Relaxed point defects in S3Cu4Te (P3m1)

Each is one defect in a periodic cell, named by the atoms that it adds and removes. Nearby atoms may have rearranged, and its site needn't be the most stable one. Unless it was free, the lattice is the bulk crystal's, which may come from another functional.

One S vacancy (Cu84S62Te21), relaxed in r2SCAN:
167
Lattice="-9.6844 -3.3548 0 7.7475 -6.7096 0 0 0 34.2405" pbc="T T T"
S 0 0 0.037
S -3.874 -6.71 0.057
S 0 -6.71 0.057
S 3.874 -6.709 0.057
S -5.811 -3.354 0.057
S -1.936 -3.354 0.057
S 1.936 -3.355 0.057
Cu -1.937 -7.832 0.664
Cu 1.937 -7.828 0.67
Cu -7.751 -4.471 0.664
Cu -3.874 -4.473 0.669
Cu 0 -4.474 0.67
Cu 3.873 -4.473 0.67
Cu -1.933 -1.116 0.664
S -1.937 -7.828 3.028
S 1.937 -7.828 3.033
S -7.748 -4.473 3.028
S -3.874 -4.473 3.032
S 0 -4.473 3.033
S 3.874 -4.473 3.033
S -1.936 -1.118 3.028
Cu 0 -8.946 3.173
Cu -5.811 -5.591 3.176
Cu -1.937 -5.592 3.176
Cu 1.937 -5.591 3.178
Cu 5.811 -5.591 3.173
Cu -3.873 -2.236 3.176
Cu 0 -2.237 3.173
Cu -1.935 -7.828 5.263
Cu 1.937 -7.828 5.267
Cu -7.748 -4.474 5.263
Cu -3.874 -4.473 5.267
Cu 0 -4.473 5.267
Cu 3.874 -4.473 5.267
Cu -1.937 -1.117 5.263
Te -3.872 -6.71 6.366
Te 0 -6.71 6.368
Te 3.874 -6.709 6.368
Te -5.812 -3.356 6.366
Te -1.937 -3.353 6.366
Te 1.937 -3.355 6.368
Te 0 0 6.366
S -3.872 -6.71 8.803
S 0 -6.709 8.805
S 3.874 -6.709 8.805
S -5.812 -3.356 8.803
S -1.937 -3.353 8.803
S 1.937 -3.355 8.805
S 0 0 8.803
Cu -0.001 -8.946 9.412
Cu -5.809 -5.593 9.41
Cu -1.936 -5.589 9.41
Cu 1.937 -5.591 9.416
Cu 5.811 -5.592 9.412
Cu -3.876 -2.237 9.41
Cu 0 -2.236 9.412
S 0.001 -8.948 11.775
S -5.811 -5.591 11.771
S -1.937 -5.592 11.771
S 1.937 -5.591 11.78
S 5.812 -5.59 11.775
S -3.873 -2.237 11.771
S -0.002 -2.236 11.775
Cu -1.934 -7.829 11.925
Cu 1.937 -7.828 11.922
Cu -7.75 -4.475 11.925
Cu -3.874 -4.473 11.914
Cu -0.001 -4.473 11.922
Cu 3.874 -4.472 11.922
Cu -1.937 -1.115 11.925
Cu -0.013 -8.947 14.011
Cu -5.8 -5.602 14.007
Cu -1.933 -5.577 14.007
Cu 1.937 -5.591 14.019
Cu 5.818 -5.602 14.011
Cu -3.888 -2.24 14.007
Cu 0.006 -2.225 14.011
Te -3.859 -6.717 15.105
Te -0.006 -6.711 15.112
Te 3.878 -6.714 15.112
Te -5.824 -3.364 15.105
Te -1.938 -3.339 15.105
Te 1.939 -3.349 15.112
Te 0 0 15.144
S -3.862 -6.716 17.54
S -0.006 -6.718 17.547
S 3.884 -6.71 17.547
S -5.822 -3.362 17.54
S -1.937 -3.342 17.54
S 1.932 -3.345 17.547
S 0 0 17.584
Cu 1.95 -7.832 18.143
Cu -3.874 -4.473 18.132
Cu -0.01 -4.482 18.143
Cu 3.871 -4.46 18.143
Cu -1.936 -7.841 18.224
Cu -7.759 -4.467 18.224
Cu -1.926 -1.111 18.224
S 1.878 -7.83 20.477
S -3.874 -4.473 20.458
S 3.905 -4.523 20.477
S 0.028 -4.421 20.477
S -1.939 -7.772 20.588
Cu -5.774 -5.648 20.618
Cu 1.937 -5.591 20.58
Cu -1.906 -5.531 20.618
S -7.698 -4.499 20.588
Cu -3.941 -2.24 20.618
S -1.984 -1.148 20.588
Cu -0.047 -8.972 20.782
Cu 5.857 -5.618 20.782
Cu 0 -2.183 20.782
Cu 1.986 -7.875 22.735
Cu -3.874 -4.473 22.717
Cu -0.066 -4.492 22.735
Cu 3.89 -4.407 22.735
Cu -1.91 -8.495 22.776
Cu -8.339 -4.163 22.776
Cu -1.373 -0.762 22.776
Te -3.715 -6.765 23.716
Te -0.073 -6.785 23.701
Te 3.976 -6.735 23.701
Te -5.938 -3.465 23.716
Te 1.908 -3.254 23.701
Te -1.969 -3.189 23.716
Te 0 0 24.76
S 3.818 -6.75 26.14
S -3.906 -6.643 26.149
S -0.007 -6.641 26.14
S -5.737 -3.36 26.149
S -1.978 -3.416 26.149
S 2 -3.383 26.14
Cu 1.937 -5.591 26.827
Cu -5.825 -5.559 26.869
Cu -1.958 -5.62 26.869
Cu -3.839 -2.241 26.869
Cu 0.561 -8.611 27.015
Cu 5.24 -5.273 27.015
Cu 0.01 -2.89 27.015
S -0.021 -8.957 29.168
Cu -1.938 -7.823 29.163
Cu 1.937 -7.829 29.205
S -5.814 -5.586 29.186
S -1.94 -5.597 29.186
S 1.937 -5.591 29.18
S 5.831 -5.604 29.168
Cu -7.743 -4.475 29.163
Cu -3.874 -4.473 29.178
Cu -0.001 -4.472 29.205
Cu 3.875 -4.473 29.205
S -3.867 -2.237 29.186
S 0.001 -2.213 29.168
Cu -1.941 -1.121 29.163
Cu 0.016 -8.937 31.508
Cu -5.81 -5.593 31.518
Cu -1.935 -5.59 31.518
Cu 1.937 -5.591 31.51
Cu 5.795 -5.582 31.508
Cu 0 -2.255 31.508
Cu -3.875 -2.236 31.518
S -3.873 -6.708 32.185
S 0.001 -6.708 32.185
S 3.872 -6.71 32.185
S -5.81 -3.356 32.185
S -1.938 -3.355 32.185
S 1.938 -3.356 32.185
S 0 0 32.164
